Relaxed structures: Fm-3m SrF2(110) on P3121 BeF2(10-11)

4 cells of SrF2(110) on 3 of BeF2(10-11), with [1-1-2] along [2-1-1-3]; the film is strained by −2.1% and −2.9% in the plane and +2.3% along its normal. The learned potential PET-MAD placed the film on the substrate, for up to three pairs of terminations. DFT then relaxed up to 6 Å on each side of the interface, with the rest of the substrate held and the rest of the film rigid, and the same atoms of each slab alone.

The interface (54 Be, 180 F and 36 Sr atoms), relaxed in r2SCAN+rVV10:
270
Lattice="2.3064 6.473 0 -11.532 6.473 0 0 0 50.4" pbc="T T F"
F -10.318 8.039 6.968
F -5.706 8.039 6.968
F -1.093 8.039 6.968
F -5.177 3.282 7.735
F -0.564 3.282 7.735
F -7.483 9.755 7.735
Be 0.357 2.03 8.018
F -7.184 4.867 8.016
F -2.571 4.867 8.016
Be -6.562 8.503 8.018
Be -1.949 8.503 8.018
F -9.49 11.34 8.016
Be -8.097 6.015 8.289
Be -3.484 6.015 8.289
Be 1.129 6.015 8.289
F -0.716 0.902 8.52
Be -5.792 4.388 8.544
Be -1.179 4.388 8.544
F -9.521 5.681 8.463
F -4.908 5.681 8.463
F -0.296 5.681 8.463
F -7.635 7.375 8.52
F -3.023 7.375 8.52
Be -8.098 10.861 8.544
F -3.517 2.358 9.392
F -10.436 8.831 9.392
F -5.823 8.831 9.392
F -5.893 4.051 10.052
F -1.28 4.051 10.052
F -8.199 10.524 10.052
Be -3.542 1.998 10.874
F -7.612 5.654 10.902
F -2.999 5.654 10.902
F 1.613 5.654 10.902
Be -10.461 8.471 10.874
Be -5.848 8.471 10.874
F -9.568 7.222 11.15
F -4.956 7.222 11.15
F -0.343 7.222 11.15
Be -6.741 4.405 11.287
Be -2.128 4.405 11.287
Be -9.048 10.878 11.287
F -0.344 1.658 11.391
F -7.263 8.131 11.391
F -2.65 8.131 11.391
F -3.043 3.231 11.672
Be -8.152 6.911 11.667
Be -3.539 6.911 11.667
Be 1.074 6.911 11.667
F -9.963 9.704 11.672
F -5.35 9.704 11.672
F -5.837 4.709 12.497
F -1.224 4.709 12.497
F -8.143 11.182 12.497
F -8.143 6.597 13.181
F -3.531 6.597 13.181
F 1.082 6.597 13.181
Be -5.864 4.422 14.02
Be -1.252 4.422 14.02
Be -8.171 10.895 14.02
F -9.928 8.104 14.074
F -5.315 8.104 14.074
F -0.702 8.104 14.074
F -4.993 3.175 14.32
F -0.38 3.175 14.32
F -7.299 9.648 14.32
Be -9.029 6.886 14.411
Be -4.416 6.886 14.411
Be 0.197 6.886 14.411
F -7.299 4.124 14.501
F -2.687 4.124 14.501
F -9.606 10.597 14.501
F -9.928 5.668 14.747
F -5.315 5.668 14.747
F -0.702 5.668 14.747
Be -3.558 2.876 14.8
Be -10.477 9.349 14.8
Be -5.864 9.349 14.8
F -1.224 0.702 15.64
F -8.143 7.175 15.64
F -3.531 7.175 15.64
F -3.531 2.589 16.324
F -10.45 9.062 16.324
F -5.837 9.062 16.324
F -5.315 4.096 17.217
F -0.702 4.096 17.217
Be -8.171 6.888 17.164
Be -3.558 6.888 17.164
Be 1.055 6.888 17.164
F -7.621 10.569 17.217
F -7.299 5.64 17.463
F -2.687 5.64 17.463
F 1.926 5.64 17.463
Be -4.416 2.878 17.554
Be 0.197 2.878 17.554
F -9.606 6.589 17.645
F -4.993 6.589 17.645
F -0.38 6.589 17.645
Be -6.723 9.351 17.554
F -0.702 1.66 17.89
Be -5.864 5.342 17.944
Be -1.252 5.342 17.944
F -7.621 8.133 17.89
F -3.008 8.133 17.89
Be -8.171 11.815 17.944
F -3.531 3.167 18.783
F 1.082 3.167 18.783
F -5.837 9.64 18.783
F -5.837 5.054 19.467
F -1.224 5.054 19.467
F -8.143 11.528 19.467
F -2.953 6.577 20.15
Be -3.56 2.922 20.321
Be -5.864 9.263 20.271
Be -10.458 9.359 20.32
F 1.543 6.599 20.429
F -7.631 6.479 20.495
F -4.975 8.049 20.47
F -9.571 8.112 20.624
F -2.69 1.71 20.695
Be -6.639 5.341 20.738
Be -2.107 5.376 20.677
F -2.718 9.074 20.74
Be -9.062 11.867 20.691
F -0.36 2.603 20.781
F -7.26 8.989 20.8
Be -3.518 7.758 20.933
F -3.053 4.194 21.024
F -9.889 10.606 21.028
Be -1.253 1.401 21.2
Be -8.183 7.777 21.196
F -5.3 10.5 21.229
F -5.662 5.539 21.873
F -1.221 5.704 21.877
F -8.166 12.226 21.89
F -3.524 7.313 22.377
F -1.194 1.243 22.72
F -8.09 7.545 22.699
Be -5.672 10.284 23.021
F -5.224 8.881 23.284
F -7.132 10.513 23.298
Be -5.655 5.258 23.422
Be -1.154 5.402 23.41
Be -8.098 11.766 23.37
F -9.994 8.91 23.516
F -4.801 4.035 23.747
F -0.292 4.143 23.652
F -7.148 4.881 23.692
Be -4.229 7.689 23.702
F -2.583 5.11 23.915
Be -8.97 7.827 23.999
F -9.437 11.355 23.952
F -5.179 6.508 24.13
F -0.572 6.601 24.145
Be -1.862 1.292 24.162
F -9.798 6.438 24.199
F -2.696 2.638 24.319
Be 1.086 3.708 24.296
Be -3.468 3.965 24.548
F -3.241 7.977 24.723
F -0.878 1.244 25.291
F -8.323 8.181 25.252
F 0.891 3.505 25.759
F -3.555 4.293 26.028
Sr -1.245 3.536 26.842
F -8.212 5.706 26.803
Sr -10.427 6.604 26.803
F -8.246 10.711 26.83
F -1.239 5.939 26.857
Sr -3.502 6.838 26.851
F -5.787 7.446 26.859
Sr -6.017 9.811 26.892
F -3.654 9.24 26.979
F -0.193 1.781 27.958
F -2.579 2.8 28.703
F -4.626 5.805 28.788
Sr -7.034 6.609 28.766
F -9.318 7.395 28.807
Sr -9.45 9.835 28.806
F -9.352 12.249 28.825
F -7.174 4.196 28.942
F -0.175 4.345 28.856
Sr -0.047 6.775 28.859
F -2.421 7.483 28.927
F -7.112 9.067 28.893
Sr -4.88 3.431 28.962
F -1.331 1.019 30.936
Sr -1.294 3.452 30.905
F -8.223 5.864 30.939
F -1.259 5.899 30.91
Sr -10.533 6.651 30.89
F -5.928 7.407 30.897
F -10.526 9.1 30.919
F -8.301 10.669 30.905
F -3.63 4.204 30.962
Sr -3.608 6.646 30.951
F -3.638 9.092 30.976
Sr -5.983 9.882 30.961
F -2.455 2.631 33.01
Sr -4.781 3.418 33.01
F -7.106 4.207 33.01
F -0.186 4.207 33.01
F -4.761 5.867 33.01
Sr -7.087 6.655 33.01
Sr -0.168 6.655 33.01
F -9.412 7.443 33.01
F -2.493 7.443 33.01
F -7.068 9.104 33.01
Sr -9.393 9.891 33.01
F -9.374 12.34 33.01
F -1.34 0.97 35.099
Sr -1.321 3.418 35.099
F -3.646 4.207 35.099
F -8.221 5.867 35.099
F -1.302 5.867 35.099
Sr -10.547 6.655 35.099
Sr -3.628 6.655 35.099
F -5.952 7.443 35.099
F -10.527 9.104 35.099
F -3.608 9.104 35.099
Sr -5.934 9.891 35.099
F -8.259 10.68 35.099
F -2.455 2.631 37.187
Sr -4.781 3.418 37.187
F -7.106 4.207 37.187
F -0.186 4.207 37.187
F -4.761 5.867 37.187
Sr -7.087 6.655 37.187
Sr -0.168 6.655 37.187
F -9.412 7.443 37.187
F -2.493 7.443 37.187
F -7.068 9.104 37.187
Sr -9.393 9.891 37.187
F -9.374 12.34 37.187
F -1.341 0.967 39.286
Sr -1.321 3.418 39.256
F -3.648 4.203 39.286
F -8.214 5.869 39.285
F -1.295 5.869 39.285
Sr -10.546 6.654 39.256
Sr -3.627 6.654 39.256
F -5.954 7.44 39.286
F -10.521 9.106 39.285
F -3.602 9.106 39.285
Sr -5.934 9.891 39.256
F -8.261 10.676 39.286
F -2.451 2.627 41.34
F -7.104 4.204 41.338
F -0.185 4.204 41.338
F -4.758 5.863 41.34
F -9.411 7.44 41.338
F -2.492 7.44 41.338
F -7.064 9.1 41.34
F -9.371 12.336 41.34
Sr -4.779 3.415 41.419
Sr -7.086 6.651 41.419
Sr -0.167 6.651 41.419
Sr -9.392 9.888 41.419
Sr -1.318 3.413 43.309
Sr -10.543 6.65 43.309
Sr -3.624 6.65 43.309
Sr -5.931 9.886 43.309
F -1.276 1.004 43.444
F -3.582 4.241 43.444
F -8.274 5.826 43.438
F -1.355 5.826 43.438
F -5.889 7.477 43.444
F -10.58 9.062 43.438
F -3.661 9.062 43.438
F -8.195 10.714 43.444

The strained slab of Fm-3m SrF2(110) alone (72 F and 36 Sr atoms), relaxed in r2SCAN+rVV10:
108
Lattice="2.3064 6.473 0 -11.532 6.473 0 0 0 30.24" pbc="T T F"
F -1.285 1.023 6.775
F -3.591 4.259 6.774
F -8.283 5.845 6.778
F -1.364 5.845 6.778
F -5.899 7.495 6.776
F -10.59 9.081 6.778
F -3.669 9.081 6.777
F -8.205 10.732 6.775
Sr -1.326 3.433 6.911
Sr -10.552 6.669 6.911
Sr -3.633 6.669 6.91
Sr -5.939 9.906 6.912
Sr -4.788 3.434 8.795
Sr -7.093 6.671 8.798
Sr -0.175 6.671 8.797
Sr -9.401 9.907 8.797
F -2.46 2.647 8.878
F -7.111 4.224 8.88
F -0.192 4.224 8.879
F -4.765 5.883 8.878
F -9.418 7.46 8.879
F -2.499 7.46 8.878
F -7.073 9.12 8.88
F -9.379 12.356 8.879
F -1.35 0.985 10.935
F -3.656 4.222 10.935
F -8.224 5.887 10.936
F -1.305 5.888 10.935
F -5.963 7.458 10.934
F -10.531 9.124 10.936
F -3.612 9.124 10.936
F -8.27 10.695 10.935
Sr -1.329 3.436 10.964
Sr -10.555 6.673 10.964
Sr -3.635 6.673 10.964
Sr -5.942 9.909 10.964
F -2.464 2.649 13.032
Sr -4.789 3.437 13.032
F -7.114 4.225 13.032
F -0.195 4.225 13.032
F -4.77 5.886 13.032
Sr -7.096 6.673 13.032
Sr -0.177 6.673 13.032
F -9.421 7.462 13.032
F -2.502 7.462 13.032
F -7.077 9.122 13.032
Sr -9.402 9.91 13.032
F -9.383 12.359 13.032
F -1.348 0.989 15.12
Sr -1.33 3.437 15.12
F -3.655 4.225 15.12
F -8.23 5.886 15.12
F -1.31 5.886 15.12
Sr -10.555 6.673 15.12
Sr -3.636 6.673 15.12
F -5.961 7.462 15.12
F -10.536 9.122 15.12
F -3.617 9.122 15.12
Sr -5.943 9.91 15.12
F -8.268 10.698 15.12
F -2.464 2.649 17.209
Sr -4.789 3.437 17.209
F -7.114 4.225 17.208
F -0.195 4.225 17.208
F -4.77 5.886 17.209
Sr -7.096 6.673 17.209
Sr -0.177 6.673 17.209
F -9.421 7.462 17.208
F -2.502 7.462 17.208
F -7.077 9.122 17.209
Sr -9.402 9.91 17.209
F -9.383 12.359 17.209
F -1.35 0.985 19.308
Sr -1.329 3.436 19.277
F -3.656 4.222 19.308
F -8.223 5.888 19.307
F -1.304 5.888 19.307
Sr -10.555 6.673 19.277
Sr -3.636 6.673 19.277
F -5.963 7.458 19.308
F -10.529 9.124 19.307
F -3.61 9.124 19.307
Sr -5.942 9.909 19.277
F -8.269 10.695 19.308
F -2.46 2.646 21.362
Sr -4.788 3.433 21.44
F -7.113 4.222 21.36
F -0.194 4.222 21.36
F -4.766 5.882 21.362
Sr -7.095 6.67 21.44
Sr -0.175 6.67 21.44
F -9.42 7.459 21.36
F -2.5 7.459 21.36
F -7.073 9.118 21.362
Sr -9.401 9.906 21.44
F -9.379 12.355 21.362
Sr -1.326 3.432 23.331
Sr -10.552 6.668 23.331
Sr -3.633 6.668 23.331
Sr -5.939 9.905 23.331
F -1.284 1.023 23.466
F -3.591 4.259 23.466
F -8.282 5.844 23.46
F -1.363 5.844 23.46
F -5.897 7.496 23.466
F -10.589 9.081 23.46
F -3.67 9.081 23.46
F -8.204 10.732 23.466
